Relaxed surfaces of PNi7Al (Pmmm)

Miller indices refer to the conventional cell with roughly a = 3.5 Å, b = 3.5 Å, c = 15.6 Å. A slab's termination, or an adsorbate's site, needn't be the most stable one. Unless it was free, the lattice is the bulk crystal's, which may come from another functional.

A (001) slab (4 Al, 28 Ni and 4 P atoms), relaxed in RPBE:
36
Lattice="5.1178 0 0 0.0029 5.1178 0 0 0 30.0921" pbc="T T F"
P 3.841 3.838 7.219
Ni 0.03 0.03 8.364
Ni 2.53 0.029 8.379
Ni 0.031 2.53 8.379
Ni 2.53 2.529 8.364
Ni 1.28 1.279 10.142
Ni 3.839 1.279 10.097
Ni 1.282 3.838 10.097
Ni 3.841 3.838 10.114
Ni 2.566 2.565 11.882
Al 5.115 2.563 11.907
Al 2.566 5.114 11.907
Ni 5.115 5.112 11.882
Ni 1.28 1.279 13.706
Ni 3.839 1.279 13.713
Ni 1.282 3.838 13.713
Ni 3.841 3.838 13.719
P 0 0 15.046
P 2.56 2.559 15.046
Ni 1.28 1.279 16.373
Ni 3.839 1.279 16.379
Ni 1.282 3.838 16.379
Ni 3.841 3.838 16.386
Ni 0.006 0.006 18.211
Al 2.555 0.004 18.185
Al 0.006 2.555 18.185
Ni 2.554 2.553 18.211
Ni 1.28 1.279 19.978
Ni 3.839 1.279 19.995
Ni 1.282 3.838 19.995
Ni 3.841 3.838 19.95
Ni 2.59 2.589 21.728
Ni 5.09 2.588 21.714
Ni 2.591 5.089 21.714
Ni 5.091 5.088 21.728
P 1.28 1.279 22.873

A (001) slab with N added as an adsorbate (4 Al, 1 N, 28 Ni and 4 P atoms), relaxed in RPBE with the first 27 atoms held:
37
Lattice="5.1178 0 0 0.0029 5.1178 0 0 0 30.0921" pbc="T T F"
P 3.841 3.838 5.969
Ni 0.03 0.03 7.114
Ni 2.53 0.029 7.129
Ni 0.031 2.53 7.129
Ni 2.53 2.529 7.114
Ni 3.839 1.279 8.847
Ni 1.282 3.838 8.847
Ni 1.28 1.279 8.892
Ni 3.841 3.838 8.864
Ni 2.566 2.565 10.632
Ni 5.115 5.112 10.632
Al 5.115 2.563 10.657
Al 2.566 5.114 10.657
Ni 1.28 1.279 12.456
Ni 3.839 1.279 12.463
Ni 1.282 3.838 12.463
Ni 3.841 3.838 12.469
P 0 0 13.796
P 2.56 2.559 13.796
Ni 1.28 1.279 15.123
Ni 3.839 1.279 15.129
Ni 1.282 3.838 15.129
Ni 3.841 3.838 15.136
Al 2.555 0.004 16.935
Al 0.006 2.555 16.935
Ni 0.006 0.006 16.961
Ni 2.554 2.553 16.961
Ni 1.28 1.279 18.744
Ni 3.839 1.28 18.702
Ni 1.282 3.838 18.702
Ni 3.841 3.838 18.749
Ni 0.018 0.017 20.548
Ni 2.542 2.542 20.548
Ni 2.536 0.024 20.551
Ni 0.024 2.535 20.551
N 3.841 3.838 20.693
P 1.28 1.279 21.857

A (001) slab with O added as an adsorbate (4 Al, 28 Ni, 1 O and 4 P atoms), relaxed in RPBE with the first 27 atoms held:
37
Lattice="5.1178 0 0 0.0029 5.1178 0 0 0 30.0921" pbc="T T F"
P 3.841 3.838 5.969
Ni 0.03 0.03 7.114
Ni 2.53 0.029 7.129
Ni 0.031 2.53 7.129
Ni 2.53 2.529 7.114
Ni 3.839 1.279 8.847
Ni 1.282 3.838 8.847
Ni 1.28 1.279 8.892
Ni 3.841 3.838 8.864
Ni 2.566 2.565 10.632
Ni 5.115 5.112 10.632
Al 5.115 2.563 10.657
Al 2.566 5.114 10.657
Ni 1.28 1.279 12.456
Ni 3.839 1.279 12.463
Ni 1.282 3.838 12.463
Ni 3.841 3.838 12.469
P 0 0 13.796
P 2.56 2.559 13.796
Ni 1.28 1.279 15.123
Ni 3.839 1.279 15.129
Ni 1.282 3.838 15.129
Ni 3.841 3.838 15.136
Al 2.555 0.004 16.935
Al 0.006 2.555 16.935
Ni 0.006 0.006 16.961
Ni 2.554 2.553 16.961
Ni 3.841 3.838 18.637
Ni 3.839 1.279 18.718
Ni 1.282 3.838 18.718
Ni 1.28 1.279 18.819
Ni 2.597 2.596 20.538
Ni 5.092 2.586 20.518
Ni 2.589 5.091 20.518
Ni 5.084 5.081 20.538
O 3.841 3.838 21.344
P 1.28 1.279 21.664

A (001) slab with O added as an adsorbate (4 Al, 28 Ni, 1 O and 4 P atoms), relaxed in RPBE with the first 27 atoms held:
37
Lattice="5.1178 0 0 0.0029 5.1178 0 0 0 30.0921" pbc="T T F"
P 3.841 3.838 5.969
Ni 0.03 0.03 7.114
Ni 2.53 0.029 7.129
Ni 0.031 2.53 7.129
Ni 2.53 2.529 7.114
Ni 3.839 1.279 8.847
Ni 1.282 3.838 8.847
Ni 1.28 1.279 8.892
Ni 3.841 3.838 8.864
Ni 2.566 2.565 10.632
Ni 5.115 5.112 10.632
Al 5.115 2.563 10.657
Al 2.566 5.114 10.657
Ni 1.28 1.279 12.456
Ni 3.839 1.279 12.463
Ni 1.282 3.838 12.463
Ni 3.841 3.838 12.469
P 0 0 13.796
P 2.56 2.559 13.796
Ni 1.28 1.279 15.123
Ni 3.839 1.279 15.129
Ni 1.282 3.838 15.129
Ni 3.841 3.838 15.136
Al 2.555 0.004 16.935
Al 0.006 2.555 16.935
Ni 0.006 0.006 16.961
Ni 2.554 2.553 16.961
Ni 1.28 1.279 18.718
Ni 3.839 1.279 18.742
Ni 1.282 3.838 18.742
Ni 3.841 3.838 18.734
Ni 2.562 2.56 20.465
Ni 5.112 2.566 20.459
Ni 2.569 5.111 20.459
Ni 5.119 5.116 20.465
P 1.28 1.279 21.748
O 1.28 1.279 23.249
